Relaxed crystal structures

NaBaBi (F-43m), relaxed in r2SCAN+rVV10:
{"group": "F-43m", "cell": {"a": 7.992}, "sites": [["Ba", "4a", 0, 0, 0], ["Na", "4b", 0.5, 0.5, 0.5], ["Bi", "4c", 0.25, 0.25, 0.25]]}

K3Ba2SrBi3 (Imm2), relaxed in r2SCAN+rVV10:
{"group": "Imm2", "cell": {"a": 5.823, "b": 17.477, "c": 8.236}, "sites": [["Sr", "2a", 0, 0, 0], ["Ba", "4d", 0, 0.3342, -0.0053], ["K", "2a", 0, 0, 0.5027], ["K", "4d", 0, 0.3326, 0.4931], ["Bi", "2b", 0, 0.5, 0.2565], ["Bi", "4d", 0, 0.1634, 0.241]]}

KBaBi (P-62m), relaxed in r2SCAN:
{"group": "P-62m", "cell": {"a": 9.166, "c": 5.311}, "sites": [["Ba", "3g", 0.5891, 0, 0.5], ["K", "3f", 0.2471, 0, 0], ["Bi", "2c", "1/3", "2/3", 0], ["Bi", "1b", 0, 0, 0.5]]}

KBaBi (P4/nmm), relaxed in r2SCAN:
{"group": "P4/nmm", "origin": 2, "cell": {"a": 5.962, "c": 8.741}, "sites": [["Ba", "2a", 0.75, 0.25, 0], ["K", "2c", 0.25, 0.25, 0.6152], ["Bi", "2c", 0.25, 0.25, 0.2161]]}
